Relaxed structures from a DFT study of interstitial C near the interface of SiO2 on 4H-SiC(11-20)

They can include metastable forms and reference structures, such as a clean host or a free molecule. Learned potentials proposed many of the starting structures, and made any amorphous part.

A periodic cell (C81H4O57Si106), relaxed in r2SCAN:
248
Lattice="10.6618 0 0 0 10.0772 0 0.455 0.5969 26.1351" pbc="T T T"
Si 2.836 0.195 0.607
C 2.862 2.124 0.576
C 8.133 2.076 0.561
C 4.643 7.141 0.613
Si 6.357 2.757 0.73
C 6.398 4.658 0.671
Si 4.631 5.25 0.658
Si 9.922 5.352 0.731
Si 6.431 7.767 0.71
C 1.121 9.527 0.747
C 6.411 9.637 0.743
Si 8.138 0.226 0.823
Si 1.058 2.662 0.774
C 0.955 4.555 0.763
C 10.101 7.218 0.781
Si 1.223 7.681 0.881
Si 9.05 2.748 2.134
Si 0.158 0.193 2.222
Si 5.466 0.233 2.221
Si 3.738 2.727 2.17
C 3.734 4.61 2.195
C 9.048 4.642 2.233
Si 7.281 5.271 2.221
C 7.308 7.154 2.246
Si 3.776 7.76 2.225
C 3.704 9.667 2.189
C 0.15 2.08 2.258
C 5.497 2.115 2.263
Si 1.95 5.201 2.26
Si 9.091 7.783 2.259
C 9.057 9.666 2.291
C 2.042 7.069 2.363
Si 2.827 0.21 3.737
C 2.826 2.105 3.723
C 8.163 2.122 3.721
Si 4.614 5.247 3.748
Si 8.158 0.228 3.787
Si 1.044 2.717 3.782
Si 6.385 2.738 3.773
C 1.051 4.597 3.793
C 6.386 4.624 3.757
Si 9.94 5.242 3.776
C 4.65 7.146 3.761
C 9.96 7.138 3.796
Si 1.079 7.752 3.811
Si 6.415 7.775 3.771
C 1.062 9.642 3.761
C 6.385 9.663 3.752
Si 0.162 0.205 5.301
Si 5.492 0.213 5.29
C 0.157 2.096 5.314
C 5.492 2.107 5.305
Si 3.715 2.727 5.274
Si 9.046 2.731 5.282
C 3.72 4.617 5.288
C 9.048 4.616 5.308
Si 1.943 5.242 5.316
Si 7.274 5.252 5.296
C 1.957 7.137 5.339
C 7.288 7.146 5.308
Si 3.731 7.767 5.29
Si 9.059 7.768 5.315
C 3.717 9.657 5.283
C 9.046 9.659 5.315
Si 2.823 0.21 6.821
Si 8.153 0.212 6.84
C 2.821 2.104 6.816
C 8.152 2.106 6.829
Si 1.044 2.726 6.847
Si 6.375 2.73 6.839
C 6.381 4.618 6.834
Si 4.606 5.248 6.827
Si 9.937 5.248 6.841
C 4.614 7.143 6.824
C 9.945 7.143 6.85
Si 6.388 7.769 6.829
C 1.048 9.655 6.842
C 6.377 9.658 6.83
C 1.05 4.614 6.852
Si 1.057 7.766 6.855
Si 0.151 0.212 8.378
Si 5.482 0.211 8.363
C 0.149 2.106 8.393
C 5.481 2.106 8.377
Si 3.704 2.727 8.356
Si 9.036 2.73 8.372
C 3.714 4.615 8.366
C 9.045 4.618 8.374
Si 1.939 5.247 8.383
Si 7.27 5.25 8.367
C 1.944 7.143 8.386
C 7.276 7.144 8.361
Si 3.718 7.766 8.353
Si 9.049 7.769 8.374
C 3.706 9.655 8.362
C 9.037 9.658 8.377
C 2.806 2.1 9.886
C 8.139 2.106 9.914
Si 1.032 2.73 9.936
Si 6.363 2.729 9.918
C 1.049 4.617 9.926
C 6.38 4.617 9.906
Si 4.604 5.245 9.901
Si 9.937 5.249 9.904
C 4.611 7.139 9.876
C 9.943 7.144 9.908
Si 1.051 7.77 9.914
Si 6.385 7.769 9.883
C 1.031 9.662 9.921
C 6.364 9.659 9.9
Si 2.808 10.285 9.897
Si 8.141 10.288 9.906
Si 3.683 2.722 11.416
C 3.712 4.603 11.439
C 9.051 4.619 11.439
Si 7.274 5.248 11.432
C 1.944 7.145 11.443
C 7.297 7.144 11.403
Si 3.716 7.756 11.396
Si 9.066 7.775 11.439
C 3.691 9.647 11.437
C 9.021 9.662 11.444
Si 5.456 10.296 11.428
C 5.46 2.109 11.462
C 10.788 2.121 11.503
Si 9.019 2.732 11.453
Si 1.946 5.25 11.459
Si 10.795 10.299 11.46
C 2.748 2.079 12.899
C 4.659 7.079 12.862
Si 6.394 7.783 12.895
C 8.1 2.088 12.993
Si 6.346 2.732 13.017
C 6.392 4.612 12.986
C 1.096 4.661 13.034
Si 4.611 5.203 12.977
Si 9.966 5.267 12.954
C 9.967 7.15 12.985
Si 1.081 7.784 12.989
C 1.006 9.661 12.998
C 6.315 9.674 12.957
Si 2.769 10.278 12.967
Si 8.096 10.268 12.974
Si 1.03 2.765 13.056
Si 3.849 7.725 14.345
Si 3.577 2.644 14.422
C 7.276 7.197 14.42
C 5.362 2.092 14.543
Si 8.986 2.765 14.451
C 9.05 4.644 14.465
Si 7.305 5.34 14.451
C 2.076 7.245 14.51
Si 9.032 7.739 14.503
C 3.719 9.565 14.453
C 8.997 9.595 14.457
Si 5.444 10.276 14.534
Si 10.707 10.255 14.505
C 10.734 2.073 14.595
C 3.738 4.547 14.571
Si 2.001 5.366 14.581
H 8.504 9.968 15.363
H 2.881 2.131 15.618
O 4.755 7.296 15.669
O 6.463 5.049 15.816
O 0.968 5.092 15.811
O 9.696 6.954 15.838
Si 6.286 7.866 15.833
O 3.068 9.51 15.789
O 6.199 9.513 15.777
O 5.479 2.742 15.863
Si 10.02 5.343 15.905
Si 1.792 8.439 15.941
O 0.567 9.498 15.861
O 0.352 2.449 16.015
O 8.468 2.374 15.982
Si 5.013 4.342 15.96
Si 9.7 2.829 16.969
O 9.622 4.455 17.221
O 6.959 7.514 17.242
O 1.642 7.628 17.328
O 4.432 4.725 17.407
O 9.693 2.096 18.388
Si 7.072 8.117 18.717
Si 4.616 4.288 18.942
Si 1.712 7.718 18.931
O 8.509 8.876 18.872
O 5.799 9.055 19.041
O 3.955 2.846 19.116
O 3.266 8.036 19.22
O 6.174 4.209 19.334
O 0.534 8.75 19.407
O 3.693 10.466 19.478
O 7.036 6.892 19.733
O 1.454 6.37 19.793
Si 4.364 9.063 19.788
O 3.856 5.308 19.918
Si 9.72 9.124 19.903
Si 9.355 2.061 19.97
Si 3.335 1.782 20.127
O 1.739 1.976 20.217
O 7.824 2.441 20.262
O 9.651 0.544 20.454
Si 6.952 3.73 20.671
O 10.225 3.104 20.836
Si 2.55 5.674 20.787
O 7.81 4.981 21.24
Si 1.084 2.937 21.338
Si 7.199 6.476 21.282
O 9.433 8.225 21.303
O 1.828 4.372 21.401
O 4.535 8.789 21.369
O 3.839 1.881 21.649
O 5.909 3.374 21.827
O 3.088 6.641 21.976
O 5.753 6.587 21.993
C 8.534 7.65 22.005
Si 4.442 7.481 22.326
Si 5.021 2.319 22.644
O 1.19 2.248 22.805
O 5.855 1.023 23.045
O 7.437 9.227 23.46
O 8.246 1.675 23.91
O 7.616 6.409 23.876
O 4.443 7.946 23.866
Si 8.315 7.918 23.909
Si 7.041 0.597 24.041
O 4.474 2.989 23.983
O 10.064 3.567 24.019
O 9.929 8.234 24.14
Si 0.927 3.072 24.175
O 2.204 4.074 24.36
O 7.605 4.056 24.496
Si 8.752 2.954 24.775
Si 3.637 3.735 25.123
Si 7.83 5.505 25.212
Si 4.01 8.388 25.357
O 4.323 5.165 25.495
Si 10.311 8.994 25.499
O 1.022 9.92 25.508
O 3.879 10.024 25.453
O 6.414 10.645 25.549
O 9.419 5.579 25.605
O 7.84 7.925 25.613
O 0.835 2.418 25.656
O 2.541 7.746 25.707
O 9.238 10.19 25.658
H 5.94 2.887 25.796
H 1.933 5.545 26.026

A periodic cell (C81H4O57Si106, charge -1, net moment 1 μB), relaxed in r2SCAN:
248
Lattice="10.6618 0 0 0 10.0772 0 0.455 0.5969 26.1351" pbc="T T T"
Si 2.852 0.209 0.634
C 2.869 2.132 0.601
C 8.149 2.128 0.557
C 4.603 7.144 0.642
Si 6.385 2.821 0.723
C 6.413 4.699 0.695
Si 4.651 5.25 0.682
Si 6.406 7.7 0.747
C 6.437 9.584 0.709
Si 8.138 0.259 0.791
Si 1.069 2.687 0.798
C 0.977 4.58 0.795
Si 9.95 5.389 0.768
C 10.111 7.26 0.841
C 1.144 9.563 0.813
Si 1.233 7.712 0.93
Si 9.053 2.773 2.138
Si 5.484 0.226 2.197
Si 3.752 2.73 2.182
C 3.739 4.611 2.221
Si 7.281 5.277 2.238
Si 3.772 7.763 2.244
C 3.719 9.671 2.21
Si 0.164 0.22 2.257
C 0.155 2.102 2.282
C 5.513 2.114 2.251
C 9.059 4.662 2.259
Si 1.963 5.209 2.287
C 7.312 7.161 2.295
Si 9.085 7.809 2.291
C 9.057 9.696 2.283
C 2.044 7.076 2.403
Si 2.834 0.214 3.75
C 2.83 2.107 3.738
C 8.166 2.132 3.731
Si 8.159 0.241 3.786
Si 1.048 2.725 3.799
Si 6.386 2.737 3.772
C 1.053 4.605 3.818
C 6.389 4.622 3.782
Si 4.62 5.245 3.763
Si 9.941 5.251 3.796
C 4.652 7.146 3.781
C 9.958 7.15 3.825
Si 1.075 7.759 3.838
Si 6.416 7.779 3.795
C 1.065 9.65 3.79
C 6.389 9.667 3.754
Si 0.161 0.206 5.318
Si 5.491 0.212 5.29
C 0.155 2.096 5.33
C 5.491 2.103 5.311
Si 3.714 2.725 5.284
Si 9.043 2.732 5.29
C 3.719 4.614 5.306
C 9.048 4.616 5.327
Si 1.944 5.241 5.333
Si 7.272 5.248 5.311
C 7.286 7.143 5.332
Si 3.73 7.763 5.302
Si 9.055 7.769 5.334
C 3.718 9.653 5.297
C 9.044 9.661 5.323
C 1.956 7.136 5.362
Si 2.82 0.201 6.83
Si 8.148 0.206 6.846
C 2.817 2.095 6.826
C 8.147 2.099 6.838
Si 6.37 2.721 6.844
C 6.377 4.608 6.847
Si 4.604 5.239 6.838
C 4.61 7.133 6.837
Si 6.383 7.761 6.842
C 6.373 9.65 6.837
Si 1.04 2.719 6.859
C 1.047 4.606 6.868
Si 9.934 5.241 6.854
C 9.942 7.136 6.868
Si 1.053 7.759 6.872
C 1.044 9.647 6.859
Si 5.475 0.197 8.367
Si 10.806 0.198 8.389
C 5.473 2.09 8.383
C 10.803 2.091 8.402
Si 3.697 2.712 8.363
Si 9.028 2.716 8.38
C 3.707 4.6 8.376
C 9.039 4.604 8.385
Si 1.934 5.233 8.396
Si 7.264 5.234 8.375
C 1.938 7.129 8.402
C 7.27 7.129 8.371
Si 3.711 7.751 8.36
Si 9.043 7.755 8.386
C 3.7 9.64 8.371
C 9.03 9.644 8.386
C 2.797 2.079 9.891
C 8.129 2.085 9.92
Si 1.023 2.71 9.943
Si 6.354 2.707 9.924
C 1.041 4.596 9.935
C 6.371 4.594 9.909
Si 4.596 5.224 9.907
Si 9.929 5.228 9.913
C 4.602 7.118 9.878
C 9.935 7.123 9.918
Si 1.041 7.75 9.927
Si 6.375 7.748 9.886
C 1.021 9.642 9.931
C 6.354 9.638 9.905
Si 2.798 10.264 9.904
Si 8.131 10.267 9.913
Si 3.673 2.694 11.421
C 3.702 4.575 11.441
C 9.042 4.592 11.444
Si 7.264 5.219 11.431
C 7.286 7.115 11.399
Si 3.702 7.729 11.393
Si 9.054 7.747 11.447
C 3.678 9.619 11.442
Si 5.444 10.268 11.433
C 5.449 2.079 11.467
C 10.777 2.094 11.506
Si 9.008 2.704 11.46
Si 1.937 5.223 11.468
C 1.931 7.118 11.456
C 9.009 9.634 11.451
Si 10.783 10.272 11.469
C 4.64 7.046 12.848
C 2.736 2.046 12.898
Si 6.377 7.746 12.885
C 8.089 2.053 12.996
Si 6.334 2.694 13.025
C 1.088 4.628 13.04
C 6.38 4.573 12.973
Si 4.599 5.168 12.98
Si 9.959 5.234 12.959
C 9.95 7.117 12.991
Si 1.061 7.751 13.006
C 0.99 9.627 13.004
C 6.303 9.637 12.958
Si 2.751 10.246 12.974
Si 8.084 10.233 12.983
Si 1.02 2.731 13.058
Si 3.806 7.688 14.32
Si 3.565 2.602 14.425
Si 7.302 5.287 14.431
C 7.262 7.141 14.394
Si 8.981 2.724 14.453
C 9.046 4.602 14.462
C 2.045 7.208 14.53
Si 9.012 7.697 14.512
C 3.695 9.527 14.457
C 8.982 9.554 14.469
Si 5.427 10.221 14.54
Si 10.698 10.211 14.517
C 5.349 2.041 14.553
C 10.727 2.031 14.59
C 3.728 4.503 14.571
Si 1.989 5.328 14.593
H 8.489 9.923 15.376
H 2.858 2.086 15.612
O 4.706 7.213 15.611
O 6.47 4.952 15.78
O 0.953 5.054 15.819
O 9.671 6.906 15.843
Si 6.234 7.769 15.783
O 6.173 9.421 15.765
O 3.064 9.465 15.798
O 5.435 2.678 15.883
Si 10.002 5.296 15.915
O 0.563 9.456 15.867
O 8.466 2.325 15.978
O 0.35 2.414 16.001
Si 5.007 4.291 15.963
Si 1.788 8.395 15.996
Si 9.702 2.768 16.972
O 9.609 4.396 17.221
O 6.804 7.285 17.181
O 4.458 4.725 17.395
O 1.659 7.631 17.412
O 9.735 2.003 18.363
Si 6.492 7.976 18.596
O 4.974 8.536 18.613
O 7.682 9.08 18.752
Si 4.417 4.346 18.954
Si 1.238 7.871 18.979
O 10.409 8.497 18.998
O 3.564 2.997 19.083
O 5.874 4.085 19.546
O 2.411 8.834 19.529
O 4.188 0.594 19.653
O 3.638 5.505 19.746
O 6.516 6.813 19.676
Si 9.003 8.958 19.707
Si 3.983 9.092 19.765
Si 9.261 1.911 19.919
O 1.285 6.544 19.921
O 7.79 2.518 20.088
Si 3.404 1.859 20.2
O 9.293 10.434 20.326
O 1.811 1.71 20.405
Si 6.94 3.736 20.706
Si 2.393 5.696 20.768
O 10.203 2.819 20.856
C 8.546 7.765 21.012
O 7.785 5.053 21.069
O 1.716 4.294 21.223
Si 7.15 6.547 21.152
O 4.391 8.591 21.244
Si 1.067 2.799 21.348
O 3.976 2.196 21.664
O 9.542 7.888 21.934
O 3.073 6.464 22.039
O 6.234 3.313 22.077
O 5.813 6.59 22.119
Si 4.41 7.378 22.324
Si 5.176 2.306 22.729
O 1.194 2.255 22.869
O 5.906 0.902 23.044
Si 8.828 8.012 23.407
O 7.844 9.307 23.405
O 8.098 6.589 23.609
O 4.368 7.956 23.844
Si 7.173 0.569 24.016
O 8.164 1.858 23.979
O 10.078 3.663 24.022
O 4.564 2.913 24.08
Si 0.923 3.126 24.2
O 10.208 8.255 24.202
O 2.255 4.068 24.364
O 7.634 4.371 24.521
Si 8.698 3.185 24.769
Si 3.676 3.719 25.139
Si 7.908 5.915 25.182
Si 3.994 8.4 25.355
O 4.341 5.158 25.52
O 3.877 10.039 25.475
O 6.454 10.511 25.488
O 9.486 5.659 25.632
Si 10.353 9.038 25.568
O 1.018 10.007 25.599
O 9.194 10.155 25.631
O 0.819 2.48 25.682
O 7.674 7.591 25.671
O 2.516 7.787 25.735
H 6.027 2.88 25.774
H 1.957 5.562 26.054

A periodic cell (C81H4O57Si106, charge +2), relaxed in HSE06:
248
Lattice="10.6618 0 0 0 10.0772 0 0.455 0.5969 26.1351" pbc="T T T"
C 2.733 2.079 0.564
C 4.53 7.103 0.643
Si 2.774 0.158 0.656
C 8.142 2.086 0.675
Si 6.357 2.754 0.724
Si 4.549 5.212 0.722
Si 6.314 7.685 0.717
C 6.381 9.568 0.655
Si 8.089 0.166 0.848
Si 0.948 2.662 0.77
C 0.868 4.541 0.762
C 6.326 4.622 0.762
Si 9.845 5.353 0.77
C 10.03 7.218 0.759
C 1.061 9.523 0.801
Si 1.166 7.669 0.899
Si 5.413 0.179 2.178
C 5.435 2.068 2.207
Si 3.654 2.682 2.178
Si 9.005 2.735 2.244
C 3.647 4.562 2.229
C 7.242 7.119 2.248
Si 3.695 7.72 2.249
C 3.649 9.629 2.214
Si 0.11 0.16 2.273
C 0.091 2.051 2.265
C 8.991 4.625 2.28
Si 1.871 5.165 2.288
Si 7.215 5.232 2.297
Si 9.027 7.754 2.271
C 9.007 9.634 2.306
C 1.961 7.03 2.378
C 2.77 2.059 3.735
C 6.322 9.625 3.735
Si 2.775 0.167 3.767
Si 8.094 0.188 3.808
C 8.092 2.082 3.76
Si 0.993 2.679 3.802
Si 6.309 2.689 3.772
C 0.984 4.557 3.814
C 6.311 4.575 3.795
Si 4.539 5.202 3.78
Si 9.88 5.214 3.818
C 4.581 7.101 3.773
C 9.893 7.106 3.805
Si 1.01 7.714 3.835
Si 6.347 7.736 3.782
C 1.006 9.605 3.793
Si 0.101 0.161 5.327
Si 5.428 0.165 5.296
C 0.093 2.052 5.321
C 5.426 2.057 5.302
Si 3.652 2.681 5.292
Si 8.98 2.689 5.316
C 3.652 4.569 5.311
C 8.981 4.574 5.332
Si 1.88 5.198 5.339
Si 7.206 5.205 5.327
C 7.221 7.101 5.316
Si 3.666 7.719 5.309
Si 8.992 7.726 5.332
C 3.658 9.608 5.302
C 8.983 9.616 5.328
C 1.892 7.091 5.352
Si 2.762 0.158 6.842
C 2.757 2.052 6.827
C 8.087 2.056 6.846
Si 6.311 2.678 6.845
Si 4.542 5.197 6.847
C 4.55 7.091 6.837
Si 6.322 7.719 6.844
C 6.315 9.608 6.841
Si 8.09 0.163 6.857
Si 0.981 2.677 6.86
C 0.984 4.564 6.865
C 6.314 4.566 6.854
Si 9.874 5.201 6.861
C 9.88 7.095 6.86
Si 0.993 7.717 6.87
C 0.986 9.605 6.859
C 5.417 2.049 8.379
C 10.747 2.052 8.399
Si 3.64 2.671 8.366
Si 8.973 2.677 8.384
C 3.648 4.559 8.38
C 8.98 4.564 8.386
Si 1.876 5.194 8.395
Si 7.207 5.196 8.381
C 1.88 7.089 8.395
C 7.211 7.09 8.374
Si 3.654 7.711 8.364
Si 8.984 7.716 8.386
C 3.646 9.599 8.381
C 8.975 9.604 8.39
Si 5.419 10.233 8.383
Si 10.751 10.236 8.392
C 2.742 2.04 9.895
C 8.076 2.047 9.918
Si 0.97 2.672 9.938
Si 6.302 2.664 9.915
C 0.985 4.559 9.932
C 6.313 4.555 9.917
Si 4.54 5.187 9.909
Si 9.875 5.193 9.909
C 4.548 7.079 9.884
C 9.879 7.086 9.917
Si 0.987 7.713 9.92
Si 6.32 7.711 9.896
C 0.972 9.604 9.932
C 6.304 9.598 9.934
Si 2.749 10.226 9.915
Si 8.081 10.229 9.919
Si 3.622 2.655 11.418
Si 8.959 2.668 11.448
C 3.648 4.538 11.447
C 8.987 4.559 11.442
Si 7.213 5.191 11.427
C 1.88 7.083 11.447
C 7.228 7.088 11.423
Si 3.651 7.693 11.397
Si 9.001 7.716 11.444
C 5.395 2.034 11.451
C 10.729 2.062 11.501
Si 1.883 5.191 11.458
C 3.635 9.581 11.462
C 8.964 9.601 11.456
Si 5.397 10.225 11.473
Si 10.742 10.241 11.467
C 2.693 2.012 12.909
Si 9.914 5.208 12.939
C 4.596 7.014 12.865
Si 6.32 7.726 12.917
C 8.035 2.018 12.98
Si 6.277 2.638 12.982
Si 0.969 2.698 13.047
C 6.313 4.516 12.983
C 1.036 4.598 13.035
Si 4.538 5.137 12.977
C 9.899 7.089 12.992
Si 1.013 7.73 12.984
C 0.962 9.603 13.004
Si 2.735 10.211 12.997
Si 8.041 10.2 12.983
C 6.258 9.611 13.053
Si 7.307 5.221 14.342
Si 3.769 7.677 14.324
Si 3.519 2.583 14.417
Si 8.939 2.678 14.423
C 7.223 7.069 14.401
C 5.319 2.068 14.527
C 9.009 4.559 14.458
C 2.004 7.205 14.498
Si 8.967 7.678 14.509
C 3.704 9.513 14.532
C 8.936 9.527 14.463
Si 10.652 10.191 14.498
C 10.683 2.01 14.577
C 3.658 4.488 14.579
Si 1.926 5.325 14.571
Si 5.422 10.255 14.669
H 8.463 9.912 15.372
H 2.881 2.086 15.658
O 5.617 2.823 15.736
O 4.59 7.139 15.656
O 0.905 5.067 15.806
O 6.31 5.222 15.842
O 9.598 6.895 15.847
O 3.021 9.44 15.817
O 8.422 2.309 15.949
Si 9.964 5.301 15.9
Si 6.168 6.944 15.869
Si 1.729 8.391 15.944
O 0.516 9.453 15.851
O 0.298 2.43 15.956
Si 4.881 4.269 15.971
O 6.149 9.817 16.099
Si 9.653 2.796 16.916
O 9.536 4.414 17.187
O 6.603 7.546 17.266
O 1.588 7.599 17.33
O 4.376 4.546 17.453
Si 6.513 9.152 17.55
O 8.033 9.585 18.066
O 9.658 2.1 18.333
O 5.478 9.485 18.71
Si 1.732 7.842 18.915
Si 4.6 4.238 19.031
O 3.327 8.006 19.136
C 8.455 8.904 19.174
O 4.335 2.673 19.304
O 0.749 9.066 19.326
O 6.134 4.535 19.423
O 7.774 8.052 19.677
Si 4.29 9.134 19.742
O 1.382 6.563 19.837
O 3.328 10.407 19.773
Si 9.344 2.284 19.901
O 3.586 5.126 19.884
Si 10.041 9.417 20.104
O 1.898 2.434 20.201
O 7.803 2.645 20.177
Si 3.381 1.825 20.285
O 9.817 0.88 20.519
O 10.223 3.434 20.605
Si 6.912 3.891 20.693
Si 2.459 5.822 20.8
O 4.793 8.719 21.221
Si 1.012 3.249 21.251
O 7.783 5.006 21.447
O 10.016 8.641 21.5
O 1.637 4.689 21.606
O 3.874 1.79 21.82
O 5.825 3.441 21.794
O 3.158 6.779 21.892
O 5.77 6.524 22.248
Si 4.526 7.539 22.31
Si 7.251 6.001 22.593
Si 5.114 2.318 22.692
O 1 2.453 22.686
O 8.328 7.15 22.732
Si 9.152 8.492 22.839
O 6.167 1.172 23.039
O 8.123 9.682 23.179
O 4.386 8.085 23.832
Si 7.37 0.748 24.023
Si 0.879 3.319 24.022
O 10.034 3.93 24.034
O 10.242 8.364 24.026
O 4.537 2.933 24.058
O 7.203 5.308 24.076
O 8.4 2.027 24.151
O 2.24 4.057 24.384
Si 9.336 2.894 25.124
Si 3.652 3.672 25.153
Si 3.949 8.407 25.349
O 6.536 10.548 25.423
O 0.484 2.568 25.53
Si 7.692 5.95 25.471
O 7.505 7.578 25.547
Si 10.309 9.009 25.476
O 3.866 10.039 25.509
H 6.136 2.922 25.636
O 4.29 5.105 25.554
O 0.938 10.028 25.602
O 9.136 10.121 25.638
O 9.268 5.6 25.684
O 2.463 7.792 25.693
H 1.861 5.536 26.035

A periodic cell (C81H4O57Si106, charge +2), relaxed in HSE06:
248
Lattice="10.6618 0 0 0 10.0772 0 0.455 0.5969 26.1351" pbc="T T T"
C 2.718 2.057 0.561
Si 2.758 0.13 0.658
C 8.141 2.07 0.667
Si 6.35 2.731 0.735
C 4.52 7.075 0.702
C 9.998 7.194 0.742
Si 6.299 7.666 0.741
C 6.371 9.55 0.665
Si 8.083 0.146 0.842
Si 0.937 2.646 0.774
C 0.858 4.522 0.758
C 6.311 4.597 0.798
Si 4.535 5.186 0.753
Si 9.83 5.327 0.768
C 1.038 9.503 0.794
Si 1.128 7.65 0.928
Si 5.402 0.163 2.186
C 5.425 2.05 2.21
Si 3.643 2.664 2.187
Si 8.996 2.721 2.246
C 3.632 4.542 2.243
C 3.636 9.614 2.217
Si 0.098 0.147 2.274
C 0.081 2.037 2.264
C 8.983 4.611 2.279
Si 1.858 5.151 2.296
Si 7.207 5.218 2.321
C 7.231 7.104 2.259
Si 3.679 7.705 2.285
Si 9.012 7.739 2.271
C 8.998 9.619 2.298
C 1.943 7.017 2.393
C 2.761 2.048 3.737
C 6.314 9.614 3.733
Si 2.765 0.157 3.772
Si 8.086 0.177 3.806
C 8.084 2.072 3.757
Si 0.986 2.669 3.806
Si 6.301 2.678 3.779
C 0.976 4.546 3.817
C 6.303 4.564 3.807
Si 4.532 5.191 3.794
Si 9.875 5.204 3.821
C 4.573 7.09 3.791
C 9.885 7.096 3.799
Si 1 7.706 3.85
Si 6.338 7.727 3.794
C 0.997 9.596 3.789
Si 0.095 0.157 5.328
Si 5.423 0.161 5.295
C 10.75 2.047 5.32
C 5.42 2.052 5.303
Si 3.647 2.676 5.297
Si 8.976 2.684 5.317
C 3.647 4.563 5.317
C 8.978 4.569 5.33
Si 1.876 5.193 5.345
Si 7.203 5.2 5.337
C 7.218 7.095 5.316
Si 3.661 7.714 5.323
Si 8.987 7.721 5.332
C 3.652 9.603 5.299
C 8.979 9.611 5.319
C 1.888 7.086 5.356
Si 2.759 0.159 6.841
C 2.754 2.052 6.825
C 8.085 2.056 6.84
Si 6.31 2.679 6.848
C 4.551 7.091 6.84
Si 6.322 7.72 6.845
C 6.314 9.608 6.826
Si 8.088 0.163 6.852
Si 0.98 2.677 6.862
C 0.984 4.564 6.866
C 6.314 4.566 6.855
Si 4.542 5.198 6.854
Si 9.875 5.201 6.861
C 9.882 7.094 6.852
Si 0.993 7.717 6.875
C 0.985 9.605 6.853
C 5.417 2.055 8.376
C 10.748 2.056 8.396
Si 3.643 2.678 8.366
Si 8.975 2.682 8.381
C 3.653 4.565 8.38
C 8.984 4.569 8.381
Si 1.881 5.199 8.398
Si 7.211 5.201 8.383
C 1.887 7.093 8.394
C 7.218 7.094 8.364
Si 3.659 7.717 8.369
Si 8.99 7.721 8.382
C 3.648 9.605 8.368
C 8.979 9.608 8.376
Si 5.421 10.239 8.367
Si 10.752 10.241 8.389
C 2.747 2.051 9.888
C 8.08 2.057 9.908
Si 0.976 2.682 9.938
Si 6.306 2.68 9.916
C 0.994 4.569 9.931
C 6.323 4.567 9.913
Si 4.55 5.197 9.912
Si 9.884 5.202 9.905
C 4.559 7.09 9.883
C 9.892 7.095 9.905
Si 0.997 7.723 9.921
Si 6.33 7.721 9.888
C 0.977 9.614 9.921
C 6.31 9.61 9.896
Si 2.752 10.237 9.903
Si 8.085 10.24 9.905
Si 3.63 2.675 11.414
Si 8.966 2.684 11.436
C 3.661 4.556 11.444
C 9 4.572 11.431
Si 7.225 5.201 11.434
C 1.897 7.097 11.444
C 7.251 7.096 11.4
Si 3.667 7.709 11.401
Si 9.019 7.729 11.434
C 3.641 9.599 11.434
C 8.973 9.613 11.434
Si 5.402 10.249 11.421
C 5.403 2.061 11.452
C 10.735 2.074 11.495
Si 1.898 5.204 11.46
Si 10.745 10.253 11.457
C 2.698 2.034 12.895
Si 9.925 5.224 12.933
C 4.616 7.032 12.866
Si 6.346 7.739 12.885
C 6.269 9.627 12.947
C 8.042 2.038 12.957
Si 0.981 2.719 13.041
Si 6.292 2.683 12.997
C 1.053 4.617 13.034
C 6.343 4.564 12.985
Si 4.564 5.156 12.979
C 9.929 7.105 12.975
Si 1.042 7.74 12.988
C 0.964 9.614 12.99
Si 2.725 10.233 12.96
Si 8.049 10.22 12.956
Si 3.816 7.688 14.348
Si 3.532 2.602 14.412
Si 8.937 2.72 14.389
C 9.005 4.6 14.433
Si 7.26 5.297 14.44
C 7.238 7.157 14.412
C 3.678 9.529 14.448
C 8.953 9.55 14.441
C 5.32 2.053 14.525
C 2.042 7.208 14.518
Si 8.996 7.695 14.482
Si 5.399 10.243 14.511
Si 10.662 10.209 14.485
C 10.681 2.028 14.564
C 3.699 4.504 14.579
Si 1.963 5.327 14.578
H 8.459 9.93 15.342
H 2.852 2.093 15.62
O 4.732 7.281 15.687
O 5.475 2.696 15.82
O 6.427 5.031 15.821
O 0.927 5.06 15.807
O 9.639 6.903 15.829
Si 6.257 7.855 15.799
O 0.523 9.456 15.845
O 3.031 9.497 15.761
O 6.164 9.494 15.768
O 8.394 2.329 15.905
Si 4.994 4.28 15.948
Si 9.981 5.296 15.856
Si 1.766 8.425 15.932
O 0.282 2.422 15.959
Si 9.618 2.789 16.878
O 9.552 4.406 17.164
O 6.994 7.581 17.241
O 4.459 4.598 17.431
O 1.696 7.666 17.358
O 9.544 2.038 18.281
Si 7.281 8.112 18.69
Si 1.742 7.872 18.944
Si 4.679 4.392 18.996
O 8.608 8.925 19.01
C 8.238 6.463 19.268
O 3.269 8.26 19.28
O 0.609 8.97 19.337
O 4.192 2.935 19.423
O 6.244 4.532 19.436
O 9.114 5.793 19.381
O 5.974 8.478 19.476
O 4.312 10.523 19.636
O 3.85 5.501 19.803
O 1.458 6.546 19.842
Si 9.344 2.186 19.862
Si 4.499 8.98 19.989
Si 9.866 9.297 20.033
O 1.97 1.847 20.222
Si 3.59 1.729 20.267
O 7.857 2.642 20.259
O 9.669 0.738 20.47
O 10.397 3.216 20.507
Si 6.916 3.844 20.749
Si 2.558 5.745 20.732
Si 1.184 2.931 21.136
O 1.946 4.345 21.231
O 9.727 8.45 21.381
O 7.749 4.978 21.538
O 4.512 8.688 21.562
O 5.795 3.408 21.801
O 3.895 1.72 21.852
O 3.05 6.566 22.04
O 5.683 6.426 22.253
Si 4.388 7.366 22.482
Si 5.109 2.285 22.731
O 1.065 2.38 22.673
Si 7.149 5.932 22.694
O 8.179 7.127 22.83
Si 9.057 8.444 22.848
O 6.181 1.164 23.06
O 8.092 9.676 23.166
Si 0.89 3.271 23.989
O 10.049 3.888 23.979
O 4.376 7.854 24
O 10.219 8.37 23.968
Si 7.375 0.738 24.053
O 4.533 2.922 24.077
O 8.409 2.012 24.151
O 7.127 5.236 24.153
O 2.237 4.041 24.35
Si 9.347 2.891 25.118
Si 3.634 3.662 25.164
Si 3.922 8.345 25.45
O 6.522 10.535 25.434
O 0.478 2.555 25.514
Si 7.669 5.915 25.521
Si 10.292 8.986 25.451
O 3.851 9.983 25.52
H 6.132 2.915 25.64
O 4.276 5.09 25.573
O 7.483 7.543 25.568
O 0.916 10.008 25.59
O 9.105 10.088 25.618
O 9.252 5.552 25.673
O 2.424 7.752 25.736
H 1.849 5.52 26.032
